Relaxed structures: PtRe on amorphous Al2O3

The learned potential PET-MAD made the oxide and the electrode by melting and quenching. DFT then relaxed the atoms toward forces of 0.1 eV/Å.

A periodic stack of oxide and electrode (Al58O87Pt41Re40), relaxed in r2SCAN:
226
Lattice="10.5 0 0 0 10.5 0 0 0 28.4835" pbc="T T T"
O 8.933 2.282 0.201
O 0.89 6.578 0.305
Al 1.667 2.905 0.429
O 6.5 6.517 0.395
O 8.899 8.189 0.426
O 4.458 10.067 0.438
O 9.118 5.67 0.496
Al 8.491 10 0.503
O 3.458 2.421 0.625
Al 4.781 1.209 0.673
O 0.269 3.858 1.077
Al 5.186 5.582 1.096
O 1.857 9.331 1.057
Al 7.49 7.609 1.309
O 1.08 1.375 1.428
O 3.571 6.197 1.435
O 6.993 9.232 1.535
Al 0.027 5.504 1.652
O 8.591 0.488 2.022
Al 9.152 2.186 1.958
O 5.846 1.286 2.085
O 5.83 4.876 2.547
O 7.837 3.308 2.553
Al 2.051 9.391 2.772
Al 6.94 10.446 2.791
O 1.192 6.078 2.883
O 7.425 6.882 2.934
Al 2.878 6.371 3.026
Al 7.715 5.029 3.129
Al 1.052 1.195 3.192
Al 6.431 2.458 3.25
O 9.459 5.381 3.261
O 10.221 2.372 3.387
O 0.439 9.943 3.436
O 2.733 0.384 3.46
O 2.763 8.028 3.682
O 3.374 5.034 4.058
O 6.118 9.287 4.095
O 7.21 1.148 4.192
Al 5.195 4.834 4.216
O 5.175 3.051 4.33
Al 0.178 6.041 4.339
Al 6.638 7.595 4.326
O 7.123 4.711 4.814
O 5.269 6.556 4.791
O 1.437 1.875 5.04
Al 0.051 2.958 5.025
O 0.436 7.616 5.132
Al 0.087 9.397 5.067
Al 2.629 0.625 5.24
O 0.807 4.611 5.296
Al 2.387 8.109 5.51
Al 5.347 9.929 5.617
Al 2.59 4.803 5.673
O 4.291 0.87 5.768
Al 7.851 1.168 5.838
O 7.614 7.595 5.784
O 1.697 9.719 5.812
O 9.184 10.156 5.798
O 9.03 2.681 5.884
Al 4.924 2.521 6.032
O 4.14 8.691 6.014
O 2.836 6.506 6.196
Al 7.695 3.846 6.258
O 3.776 3.786 6.437
Al 4.552 7.016 6.381
O 6.627 2.462 6.525
O 6.8 10.286 6.57
Al 8.082 9.076 6.69
Al 7.418 6.702 7.504
O 7.845 4.979 7.581
O 5.691 6.78 7.59
O 8.38 8.06 8.047
Pt 3.773 3.227 8.785
Pt 2.341 0.946 9.125
Pt 10.089 1.212 9.221
Pt 5.043 5.477 9.409
Pt 9.765 8.975 9.436
Pt 1.059 3.552 9.461
Pt 2.627 8.723 9.543
Re 7.521 4.355 9.629
Pt 2.233 6.024 9.8
Re 7.196 1.549 10.241
Re 4.704 1.116 10.392
Pt 9.663 5.727 10.576
Re 9.306 3.131 10.654
Pt 6.27 9.277 10.817
Re 0.973 10.243 10.891
Re 5.416 3.469 10.973
Re 4.41 7.333 11.009
Re 2.843 2.753 11.111
Re 0.833 7.714 11.131
Re 8.882 0.027 11.318
Re 6.881 6.235 11.253
Re 8.758 8.008 11.639
Pt 3.782 9.728 11.853
Pt 3.37 5.073 12.126
Pt 0.737 4.162 12.263
Re 7.142 2.066 12.563
Re 8.522 4.325 12.796
Pt 1.899 1.039 12.893
Pt 4.553 1.774 13.014
Pt 9.756 1.939 13.105
Pt 2.578 7.526 13.071
Pt 5.901 4.585 13.25
Pt 0.034 9.374 13.171
Pt 10.47 6.562 13.317
Re 5.326 7.295 13.282
Pt 7.226 9.652 13.262
Pt 7.822 6.774 13.739
Pt 2.452 3.515 14.175
Pt 4.769 9.634 14.431
Re 3.936 5.705 14.682
Pt 8.954 0.129 15.047
Re 10.222 4.152 14.957
Pt 1.976 9.377 14.995
Pt 6.336 1.226 15.06
Re 7.592 3.575 15.099
Re 3.229 1.227 15.349
Re 0.69 1.772 15.276
Re 1.582 6.303 15.272
Pt 4.889 3.409 15.643
Re 6.823 8.305 15.684
Pt 9.409 6.891 15.934
Re 6.308 5.799 16.056
Re 3.949 7.789 16.129
Re 2.48 3.191 16.899
Pt 0.36 10.368 16.984
Re 7.946 1.833 17.089
Re 8.608 4.584 17.078
Re 1.24 7.89 17.096
Re 3.825 5.38 17.25
Re 8.54 9.303 17.209
Pt 0.719 5.227 17.42
Pt 2.977 9.976 17.385
Re 6.099 10.279 17.368
Re 10.462 2.579 17.531
Re 4.34 1.682 17.762
Re 6.018 3.792 18.046
Re 7.862 6.985 18.047
Re 5.585 7.867 18.05
Pt 3.096 7.547 18.784
Pt 1.957 1.517 18.927
Pt 9.416 0.741 19.12
Pt 10.061 8.391 19.063
Re 6.489 1.643 19.223
Re 8.56 3.277 19.18
Re 2.281 5.154 19.443
Re 3.881 3.412 19.49
Pt 7.355 9.415 19.516
Pt 4.628 9.92 19.476
Pt 9.489 5.659 19.625
Pt 5.209 5.835 19.615
Pt 0.474 3.303 20.194
Al 7.29 5.575 20.767
O 10.158 7.477 21.233
O 6.409 1.627 21.331
O 2.39 5.782 21.323
O 4.44 3.527 21.394
O 7.617 4.024 21.665
O 8.04 9.447 21.667
O 7.18 7.007 21.853
Al 0.924 6.536 21.993
Al 6.968 0.191 22.211
Al 9.44 3.932 22.17
Al 3.976 5.106 22.239
Al 8.72 7.913 22.152
Al 5.984 3.128 22.316
Al 5.758 7.888 22.63
O 5.436 9.697 22.743
O 0.182 5.14 22.897
O 4.268 6.868 22.854
O 5.636 4.666 23.301
O 1.518 7.588 23.279
O 2.94 4.316 23.524
O 7.498 0.824 23.688
O 9.247 3.097 23.651
O 4.977 2.081 23.773
O 9.204 7.545 23.84
Al 4.683 0.263 23.963
Al 1.284 4.625 24.223
Al 2.981 7.009 24.207
O 6.479 7.55 24.213
O 2.968 0.696 24.396
Al 3.176 2.674 24.404
Al 5.836 5.891 24.54
Al 8.441 1.922 24.569
Al 0.291 7.48 24.756
O 1.447 2.994 24.89
O 3.383 8.581 25.083
O 1.537 6.139 25.159
Al 8.03 7.487 25.246
O 0.576 9.241 25.278
O 4.305 6.227 25.368
Al 2.233 9.907 25.409
O 5.429 0.246 25.592
O 9.738 1.215 25.607
Al 5.54 2.024 25.732
O 8.137 9.237 25.795
O 7.252 2.379 25.851
O 7.096 5.913 25.867
O 4.048 2.972 25.954
Al 9.697 10.027 26.14
Al 0.319 2.551 26.156
O 9.641 7.166 26.273
Al 4.401 7.701 26.294
Al 6.615 9.811 26.541
O 10.057 3.99 26.669
O 5.838 8.336 26.894
O 2.283 10.103 27.163
O 1.209 1.901 27.516
Al 6.67 5.393 27.471
Al 7.401 2.19 27.68
Al 4.011 3.421 27.675
O 3.29 7.519 27.671
O 7.398 0.319 27.783
O 5.543 2.124 27.761
O 7.515 3.99 27.911
O 10.023 10.166 27.901
O 2.471 4.371 28.012
O 5.015 4.849 27.98
Al 9.856 7.013 27.996
Al 9.301 4.004 28.208
Al 1.091 0.305 28.414
Al 2.51 6.082 28.365
Al 3.16 9.156 28.368

A periodic stack of oxide and electrode (Al58O87Pt41Re40), relaxed in r2SCAN:
226
Lattice="10.5 0 0 0 10.5 0 0 0 27.6714" pbc="T T T"
O 10.002 0.754 0.115
O 7.252 2.327 0.384
O 7.066 7.403 0.385
O 2.32 9.745 0.547
O 2.619 1.615 0.584
Al 2.333 7.853 0.696
O 4.249 8.02 0.686
Al 8.332 0.975 0.843
O 5.237 3.691 0.804
Al 0.474 9.889 0.927
Al 7.098 4.068 1.079
O 0.54 3.149 1.167
Al 1.664 4.686 1.355
O 2.434 6.329 1.597
O 0.697 8.211 1.62
O 0.065 5.329 1.992
Al 2.659 0.548 2.072
Al 4.289 3.328 2.241
O 6.702 5.54 2.16
Al 7.265 7.217 2.167
Al 9.904 3.729 2.354
Al 4.591 8.421 2.357
O 8.68 0.615 2.506
O 8.169 3.693 2.469
O 0.916 0.348 2.567
O 2.85 4.228 2.681
Al 0.142 6.928 2.686
O 6.314 8.696 2.702
O 3.888 1.675 2.783
O 8.866 7.293 2.934
O 3.475 9.604 3.037
O 4.362 6.974 3.272
Al 2.954 5.903 3.375
Al 10.022 0.985 3.544
O 5.535 3.407 3.511
Al 6.993 4.484 3.736
O 10.186 2.763 3.836
O 1.379 6.581 3.984
Al 4.774 1.772 4.305
Al 6.449 9.519 4.345
O 6.274 0.782 4.619
O 9.284 5.351 4.707
O 6.79 6.162 4.659
Al 8.529 6.95 4.73
Al 5.121 6.803 4.911
Al 3.443 9.453 4.897
O 7.821 8.699 4.964
O 3.878 5.495 5.051
O 5.068 8.645 5.114
O 7.666 3.34 5.245
Al 9.418 3.717 5.16
O 9.677 0.491 5.35
O 3.629 0.678 5.256
O 10.01 7.827 5.541
Al 1.174 7.201 5.642
O 2.324 8.484 5.735
Al 6.672 2.043 5.929
O 5.007 2.728 5.896
Al 9.166 9.343 5.873
O 2.511 3.321 6.242
Al 4.059 4.221 6.274
O 10.376 3.211 6.534
Al 2.946 1.595 6.622
O 1.428 0.748 6.739
Al 10.354 1.427 6.885
O 1.375 5.974 6.918
Al 1.264 4.21 7.268
O 6.88 1.135 7.373
O 8.532 9.383 7.468
Pt 7.309 4.666 7.634
Pt 4.811 5.847 7.928
Pt 1.6 9.978 8.582
Re 2.429 6.905 8.703
Pt 6.58 7.596 8.743
Pt 4.254 9.325 8.776
Re 5.985 0.858 8.981
Pt 3.495 1.586 9.02
Pt 3.06 4.283 9.094
Pt 9.858 1.22 9.299
Re 8.889 5.801 9.327
Re 8.321 9.627 9.287
Pt 0.014 7.906 9.399
Re 8.18 3.261 9.759
Pt 0.489 3.65 9.756
Re 6.397 5.206 9.954
Re 5.459 2.898 10.326
Re 4.419 7.281 10.396
Re 2.269 8.568 10.714
Re 6.068 9.327 10.661
Re 1.46 0.796 10.812
Re 1.732 5.845 10.843
Re 8.318 7.775 10.846
Re 7.582 1.025 10.895
Pt 3.981 0.418 11.389
Re 2.63 2.93 11.353
Re 9.66 5.173 11.453
Pt 9.773 10.025 11.581
Pt 4.274 5.09 11.685
Pt 9.627 2.337 11.916
Pt 7.415 3.929 12.194
Pt 6.337 6.856 12.173
Re 0.089 7.554 12.199
Re 4.418 8.665 12.651
Pt 4.951 2.747 12.848
Re 1.731 9.775 12.939
Re 2.478 6.884 13.026
Pt 6.26 0.17 13.073
Pt 1.229 1.917 13.44
Pt 8.132 8.664 13.371
Re 2.575 4.235 13.537
Pt 8.249 5.867 13.832
Pt 3.713 0.767 14.067
Pt 0.358 5.537 14.067
Pt 4.707 6.335 14.207
Re 10.038 10.401 14.209
Pt 7.918 2.106 14.285
Re 6.265 4.252 14.504
Re 0.654 8.12 14.704
Re 5.891 8.641 15.026
Pt 3.148 8.921 15.129
Pt 4.038 3.146 15.468
Re 7.777 10.284 15.599
Re 1.606 0.613 15.748
Pt 2.458 6.039 15.693
Re 5.646 0.994 15.796
Re 1.378 3.288 15.783
Pt 9.284 4.238 15.82
Pt 8.629 7.727 15.801
Re 9.869 1.648 16.038
Re 6.668 6.084 16.1
Re 6.872 3.195 16.603
Re 4.515 7.387 16.792
Re 10.194 9.578 16.882
Re 0.161 6.521 17.08
Re 4.8 4.858 17.265
Re 1.791 8.44 17.269
Re 5.752 9.625 17.435
Pt 3.379 0.299 17.738
Re 0.572 4.293 17.918
Re 8.351 5.57 17.908
Pt 2.882 3.063 17.972
Pt 8.119 0.402 18.081
Pt 0.761 1.089 18.233
Pt 5.502 1.793 18.27
Pt 9.01 2.941 18.385
Pt 2.666 5.83 18.401
Pt 8.612 8.099 18.414
Pt 6.15 6.827 18.661
Pt 3.709 8.417 18.997
Pt 6.562 4.114 19.057
Al 3.803 0.364 20.415
O 8.065 0.681 20.516
O 5.163 1.631 20.486
O 8.363 8.333 20.518
Al 9.502 2.109 20.83
O 2.687 9.561 20.79
O 0.042 0.589 20.879
O 0.252 3.373 20.863
O 5.427 4.151 20.976
O 2.824 1.786 21.144
Al 9.18 9.82 21.133
O 5.266 9.853 21.245
Al 6.462 0.7 21.276
Al 4.273 2.908 21.444
O 6.022 7.024 21.582
Al 7.877 7.051 21.589
Al 1.261 10.025 21.619
Al 1.664 3.013 21.744
O 0.065 8.778 21.923
O 2.945 4.22 22.014
O 7.835 5.249 21.961
Al 6.034 5.311 22.041
Al 5.063 8.41 22.206
O 8.986 2.514 22.616
O 6.711 1.44 22.812
O 8.698 10.108 22.842
Al 8.753 4.214 23.102
O 8.455 7.44 23.188
O 4.493 2.725 23.258
O 3.634 8.409 23.35
O 1.621 10.435 23.357
O 1.288 2.662 23.507
Al 9.688 8.71 23.525
Al 3.756 4.291 23.58
O 6.038 8.667 23.643
Al 8.333 1.122 23.712
O 5.282 5.241 23.667
O 10.115 4.873 24.02
Al 5.733 1.887 24.246
Al 2.174 8.967 24.181
Al 1.007 1.189 24.459
Al 7.359 7.974 24.502
O 0.674 8.098 24.465
Al 1.005 4.021 24.583
O 7.802 4.236 24.651
Al 4.646 9.232 24.701
O 4.996 0.408 24.774
O 2.595 4.816 24.821
O 9.85 0.774 24.882
O 7.264 1.241 25.192
O 8.679 8.902 25.178
Al 6.161 4.939 25.258
O 7.009 6.578 25.542
O 3.062 9.465 25.629
O 5.514 3.267 25.663
Al 9.221 4.538 25.787
O 1.91 1.443 25.947
O 0.168 3.496 26.078
Al 0.395 7.567 26.134
O 5.726 8.823 26.101
Al 6.301 0.061 26.229
O 9.685 6.293 26.344
Al 9.297 10.221 26.319
O 4.735 5.958 26.421
Al 3.008 5.517 26.46
O 1.981 6.995 26.75
Al 3.09 0.39 26.905
Al 8.065 6.501 26.968
O 10.488 9.023 26.994
O 4.942 0.843 27.22
Al 5.441 7.454 27.17
Al 5.62 2.475 27.268
Al 1.338 2.583 27.348
O 7.931 4.765 27.268
O 7.729 10.294 27.305
O 2.347 4.23 27.436

A periodic stack of oxide and electrode (Al58O87Pt41Re40), relaxed in r2SCAN:
226
Lattice="10.5 0 0 0 10.5 0 0 0 28.3475" pbc="T T T"
O 9.073 9.035 0.073
O 6.836 0.705 0.306
O 1.317 1.393 0.258
O 6.505 8.076 0.437
O 9.012 2.557 0.459
Al 7.225 6.497 0.572
Al 10.163 7.752 0.725
Al 7.399 9.538 0.702
Al 4.182 6.672 1.078
Al 2.883 1.964 1.207
Al 0.044 2.147 1.186
O 5.724 5.633 1.235
Al 2.602 9.225 1.433
O 8.775 6.882 1.524
Al 7.858 1.591 1.73
O 1.154 8.129 1.658
O 3.964 3.247 1.896
O 2.886 5.762 1.896
O 2.928 0.389 2.148
O 3.972 8.223 2.082
O 6.764 2.837 2.183
O 1.386 2.788 2.302
Al 5.593 4.073 2.289
O 7.658 10.26 2.374
O 9.611 1.619 2.638
Al 1.726 6.655 2.941
Al 3.084 4.148 3.142
Al 8.824 6.551 3.235
O 0.045 6.298 3.498
Al 0.411 2.157 3.718
O 4.752 4.766 3.738
O 7.831 5.222 3.719
Al 2.924 0.798 3.87
Al 4.178 8.34 3.929
Al 7.431 9.512 3.947
O 2.031 5.123 4.099
O 2.333 7.923 4.086
O 8.592 8.121 4.101
O 6.011 8.461 4.191
O 3.221 2.478 4.311
O 1.216 0.685 4.424
O 3.948 10.061 4.561
O 0.096 3.449 4.857
Al 0.477 5.268 4.951
O 7.462 0.223 5.328
Al 7.86 4.916 5.436
Al 4.758 5.412 5.363
O 4.323 7.155 5.425
O 5.809 2.852 5.565
Al 4.115 2.7 5.84
O 9.338 5.944 5.796
Al 9.136 7.734 5.761
Al 1.769 7.874 5.77
Al 6.034 7.712 5.883
O 0.106 8.687 5.867
Al 7.167 1.93 6.042
O 6.401 5.858 5.994
Al 0.778 10.361 5.979
O 8.374 3.283 6.183
O 1.447 6.233 6.294
O 3.661 4.38 6.376
Al 3.958 10.108 6.357
Al 10.129 2.854 6.494
O 2.315 9.422 6.521
O 7.68 8.281 6.59
O 10.375 1.135 6.71
O 3.728 1.268 6.793
O 5.42 9.238 6.809
Al 7.089 9.941 7.072
Al 2.22 4.991 7.346
O 0.843 3.824 7.351
O 7.025 1.135 7.612
Pt 3.152 0.829 9.013
Pt 1.066 2.658 9.272
Pt 3.769 3.487 9.282
Pt 5.928 4.936 9.268
Pt 6.372 2.139 9.454
Pt 2.773 6.149 9.508
Pt 0.581 7.982 9.464
Pt 8.702 9.433 9.584
Re 0.617 0.03 9.714
Re 3.228 8.762 9.673
Pt 10.479 5.25 9.781
Pt 8.996 1.704 9.92
Pt 5.772 9.886 9.885
Re 5.371 7.289 9.959
Re 8.173 6.783 10.078
Re 8.114 4.16 10.473
Re 4.637 1.314 11.24
Re 2.238 4.011 11.239
Re 2.086 1.433 11.356
Re 5.377 3.626 11.515
Re 7.216 8.547 11.538
Re 1.899 9.116 11.531
Re 10.329 3.248 11.743
Pt 7.504 0.577 11.905
Re 6.611 6.012 11.92
Pt 1.344 6.539 11.866
Re 10.253 0.505 12.037
Re 9.342 5.674 12.147
Pt 9.806 8.348 12.134
Re 4.717 8.362 12.111
Pt 3.944 5.825 12.166
Pt 7.656 3.751 13.039
Re 3.513 2.688 13.202
Pt 3.545 10.456 13.31
Re 5.861 1.757 13.56
Pt 1.837 4.704 13.746
Pt 0.958 2.032 13.845
Pt 7.92 7.196 13.883
Pt 2.692 7.885 13.851
Pt 6.282 9.715 14.048
Re 0.841 9.865 14.044
Re 5.352 4.493 14.064
Pt 8.712 1.549 14.163
Re 5.336 7.09 14.198
Re 9.942 4.144 14.311
Pt 0.135 7.247 14.43
Re 8.934 9.441 14.616
Pt 7.885 5.241 15.585
Pt 3.394 5.814 15.612
Pt 2.454 0.806 15.676
Re 6.881 2.813 15.746
Re 3.984 3.13 15.748
Re 4.173 8.843 15.807
Re 5.072 0.843 15.934
Re 10.389 0.378 16.292
Pt 6.744 7.937 16.319
Re 7.617 0.359 16.435
Re 9.359 2.777 16.435
Re 1.599 3.525 16.384
Pt 10.381 5.611 16.463
Re 9.531 8.131 16.696
Pt 1.781 7.726 16.856
Pt 5.607 5.012 16.977
Re 4.368 7.221 17.716
Re 2.785 9.909 17.786
Re 5.386 2.566 17.884
Re 2.227 5.316 18.007
Re 8.138 6.307 18.011
Re 1.687 1.703 18.061
Re 7.709 3.723 18.059
Pt 5.456 9.652 18.072
Re 0.333 9.53 18.384
Pt 10.314 4.151 18.71
Pt 8.098 9.042 18.72
Pt 9.797 1.57 18.805
Pt 0.085 6.867 18.847
Pt 7.234 1.1 18.908
Pt 3.947 1.127 19.313
Pt 4.495 4.869 19.335
Pt 6.25 6.917 19.474
Pt 2.276 3.453 19.715
O 0.387 9.544 20.888
Al 9.039 10.447 20.857
Al 8.818 2.627 21.269
O 3.545 7.322 21.333
O 7.476 3.914 21.449
O 7.696 1.116 21.451
O 4.397 4.609 21.535
O 7.22 6.594 21.47
O 3.034 10.479 21.52
O 10.057 1.281 21.572
O 5.186 1.946 21.65
O 10.033 6.553 21.725
O 5.696 9.406 21.696
Al 1.153 0.48 21.77
O 1.911 2.295 21.76
Al 10.244 8.263 21.946
Al 3.906 8.925 21.879
Al 5.814 3.64 21.968
O 9.817 3.931 22.033
Al 8.569 5.428 21.95
O 8.61 9.057 21.976
Al 3.511 1.625 22.083
Al 7.034 8.216 22.079
Al 6.223 0.562 22.165
Al 3.366 5.878 22.304
Al 0.966 3.611 22.564
O 1.702 5.245 22.74
O 1.313 0.094 23.505
Al 0.233 6.244 23.544
O 0.689 8.006 23.463
O 3.643 8.67 23.612
O 5.874 3.529 23.742
O 8.753 5.945 23.725
O 3.563 1.769 23.835
O 6.611 8.031 23.806
O 6.053 0.616 23.89
O 4.22 6.02 23.894
O 0.98 2.948 24.196
Al 1.967 9.012 24.387
Al 4.928 7.603 24.484
Al 1.995 1.334 24.615
Al 5.134 2.08 24.681
Al 5.228 4.823 24.8
Al 7.668 6.899 24.775
O 0.486 5.663 25.254
O 6.206 6.132 25.39
Al 6.135 10.128 25.438
O 2.563 10.282 25.631
O 4.404 3.543 25.679
Al 0.792 3.865 25.732
O 2.288 7.748 25.741
O 4.981 8.764 25.873
O 8.892 7.434 25.958
O 7.685 9.848 26.033
O 5.374 1.061 26.153
O 1.847 2.114 26.258
O 0.122 10.066 26.492
O 9.743 4.022 26.59
Al 9.145 9.193 26.598
Al 9.64 5.912 26.652
Al 3.42 8.714 26.761
Al 3.198 3.152 26.854
O 2.143 4.59 26.851
Al 1.961 6.411 26.901
Al 1.551 0.335 27.117
O 6.734 3.164 27.285
Al 8.312 3.69 27.624
Al 5.794 1.792 27.699
O 8.172 5.5 27.771
O 0.353 6.696 27.76
O 3.45 7.079 27.823
O 3.962 2.117 28.067
O 2.683 9.672 28.074

A periodic stack of oxide and electrode (Al58O87Pt41Re40), relaxed in r2SCAN:
226
Lattice="10.5 0 0 0 10.5 0 0 0 27.3947" pbc="T T T"
O 7.896 3.038 0.181
Al 7.608 6.848 0.436
O 5.205 3.085 0.619
O 5.839 6.478 0.608
O 8.079 0.428 0.678
Al 4.955 4.95 0.719
O 3.18 5.096 0.986
O 3.678 8.342 1.039
O 4.474 0.532 1.135
Al 2.027 7.375 1.125
O 0.561 6.103 1.234
Al 2.826 9.978 1.307
O 6.972 8.562 1.358
Al 0.679 1.87 1.531
Al 6.737 3.036 1.518
Al 5.263 7.922 1.79
O 1.361 8.926 1.824
O 1.575 3.287 1.87
O 2.06 0.886 2.126
O 8.35 6.635 2.087
O 6.282 4.528 2.316
Al 8.413 0.693 2.445
Al 2.044 4.918 2.445
O 6.809 1.581 2.574
O 9.807 1.796 2.639
Al 9.972 6.102 2.648
O 9.209 9.623 2.574
Al 5.263 0.678 2.716
O 2.458 6.667 2.754
Al 8.135 8.274 2.781
O 5.257 9.452 3.023
Al 2.655 2.349 3.154
O 5.091 6.859 3.329
Al 0.357 9.062 3.29
O 3.26 4.032 3.491
O 0.481 5.006 3.598
O 9.863 7.558 3.709
O 4.195 1.584 3.769
Al 6.313 5.568 3.772
Al 3.279 7.153 4.223
Al 10.322 1.482 4.358
O 1.431 2.178 4.414
O 7.355 8.286 4.412
O 8.521 0.866 4.643
O 0.259 10.254 4.579
O 7.82 5.707 4.728
O 1.776 8.328 4.659
Al 5.748 9.048 4.685
Al 3.791 4.41 5.116
O 5.496 4.805 5.178
Al 8.723 7.139 5.218
Al 0.914 5.105 5.319
O 2.661 5.785 5.322
O 4.182 8.396 5.303
O 5.868 0.182 5.37
Al 4.514 1.5 5.593
Al 2.776 9.367 5.837
Al 7.287 1.362 5.911
O 2.996 0.569 6.05
O 10.354 6.336 5.958
Al 0.572 7.913 6
Al 9.461 10.344 5.95
O 3.399 3.002 6.067
O 9.44 8.588 6.115
Al 1.782 2.116 6.209
O 5.921 2.459 6.179
O 8.287 3.033 6.24
O 10.469 1.395 6.362
O 0.757 3.72 6.356
Al 6.766 4.076 6.353
O 8.127 0.267 7.108
O 1.648 8.761 7.08
Al 9.81 2.971 7.201
Pt 5.037 6.19 8.021
Pt 3.328 4.058 8.257
Pt 7.458 5.009 8.551
Pt 4.261 9.184 8.687
Pt 6.745 8.145 8.948
Re 8.242 0.106 9.073
Pt 9.463 8.212 9.072
Re 1.622 8.694 9.07
Pt 4.273 1.659 9.156
Pt 1.627 2.108 9.187
Pt 9.998 4.572 9.176
Pt 6.845 2.461 9.601
Re 3.169 6.693 9.69
Pt 9.507 2.143 9.762
Pt 0.666 6.619 10.294
Re 0.051 10.314 10.281
Re 6.16 10.435 10.266
Re 2.653 0.012 10.383
Re 6.006 6.031 10.382
Re 4.631 3.986 10.469
Re 2.038 4.432 10.471
Pt 8.552 6.267 10.939
Re 4.841 8.233 11.002
Re 8.175 8.968 11.289
Re 7.277 4.024 11.637
Pt 5.094 1.774 11.79
Re 2.268 8.404 11.76
Pt 10.209 4.108 11.939
Pt 1.156 1.73 11.995
Pt 8.035 1.226 12.091
Re 3.872 6.059 12.113
Re 3.015 3.526 12.575
Pt 10.364 7.316 12.725
Pt 6.438 7.051 12.836
Pt 10.126 9.973 12.782
Re 6.31 9.765 12.901
Re 3.255 0.298 12.951
Re 5.425 4.279 13.201
Re 4.166 8.412 13.473
Pt 8.603 5.536 13.719
Re 1.978 6.118 13.74
Re 9.91 1.81 14.026
Pt 7.616 3.031 14.148
Re 8.356 8.447 14.099
Pt 5.155 1.762 14.374
Re 0.557 4.127 14.424
Pt 1.702 8.766 14.407
Re 1.997 1.833 14.634
Re 7.56 0.443 14.799
Pt 4.73 6.297 14.853
Pt 3.13 4.166 15.147
Re 3.75 10.227 15.425
Re 10.333 7.117 15.52
Pt 5.945 8.747 15.524
Re 10.221 10.218 15.484
Pt 5.878 4.03 16.008
Re 9.047 4.423 16.038
Pt 7.607 6.669 16.135
Re 2.4 6.605 16.18
Re 0.026 2.253 16.528
Pt 3.788 2.087 16.689
Re 8.306 9.209 16.671
Re 5.971 0.619 16.805
Re 1.786 0.273 16.87
Pt 8.018 2.344 17.125
Re 0.861 4.692 17.058
Re 5.231 6.617 17.346
Re 0.263 8.328 17.587
Pt 3.046 8.608 17.643
Pt 3.611 4.703 17.827
Re 9.497 5.982 18.022
Pt 9.82 0.263 18.21
Re 6.97 5.045 18.156
Pt 5.613 8.981 18.253
Pt 1.832 2.551 18.351
Pt 5.762 2.769 18.51
Pt 1.66 6.435 18.765
Re 7.227 0.413 18.863
Pt 3.88 0.646 18.885
Pt 8.439 8.524 19.118
Pt 6.325 6.746 19.731
O 9.306 5.504 19.968
O 0.055 0.364 20.458
Al 10.303 7.008 20.611
O 2.955 0.019 20.805
O 7.802 1.27 20.822
O 1.279 8.074 20.941
Al 1.337 9.843 20.959
Al 3.629 1.604 21.284
O 10.212 3.042 21.338
Al 9.016 4.368 21.251
Al 9.497 1.351 21.356
O 5.069 2.703 21.448
O 9.096 7.963 21.482
O 0.883 5.737 21.623
O 2.702 3.111 21.664
O 6.171 7.537 21.685
Al 6.717 2.278 21.774
Al 1.2 3.936 21.895
O 7.572 3.753 21.982
Al 2.181 7.012 22.155
Al 4.228 4.096 22.332
O 3.446 5.717 22.272
O 3.587 8.147 22.38
Al 7.681 7.988 22.469
O 9.154 5.346 22.7
Al 4.867 6.862 22.717
O 1.451 10.116 22.756
O 5.689 5.162 22.899
O 3.997 0.803 22.97
Al 3.2 9.73 22.998
O 9.359 0.752 23.1
Al 7.471 5.147 23.345
O 6.595 1.56 23.439
O 0.976 4.207 23.609
Al 0.091 5.805 23.616
O 7.202 9.26 23.663
O 7.637 6.873 23.845
O 1.224 7.221 23.78
Al 0.4 0.372 23.925
Al 7.8 0.369 23.988
O 4.394 3.446 24.042
Al 4.931 1.78 24.106
O 5.177 6.9 24.572
O 3.165 9.149 24.723
O 1.07 1.79 24.779
Al 5.227 4.996 24.799
O 6.999 4.55 25.041
Al 6.678 7.924 24.994
Al 0.398 3.483 25.096
O 9.917 5.466 25.197
Al 1.572 8.332 25.197
O 0.621 9.853 25.336
O 9.291 2.904 25.57
O 8.071 0.37 25.704
O 4.755 1.044 25.705
Al 4.179 9.816 25.992
Al 8.331 4.272 26.189
O 5.788 9.182 26.166
Al 1.464 0.912 26.294
O 4.34 4.766 26.305
O 7.875 7.975 26.426
O 1.143 4.387 26.474
O 1.397 7.316 26.666
Al 8.8 1.589 26.832
Al 0.117 5.891 26.825
O 2.719 2.346 26.878
Al 2.778 4.125 26.937
O 2.682 10.267 26.938
Al 7.372 9.619 27.05
Al 4.314 1.768 27.28
O 8.774 5.574 27.293
O 0.09 1.363 27.362
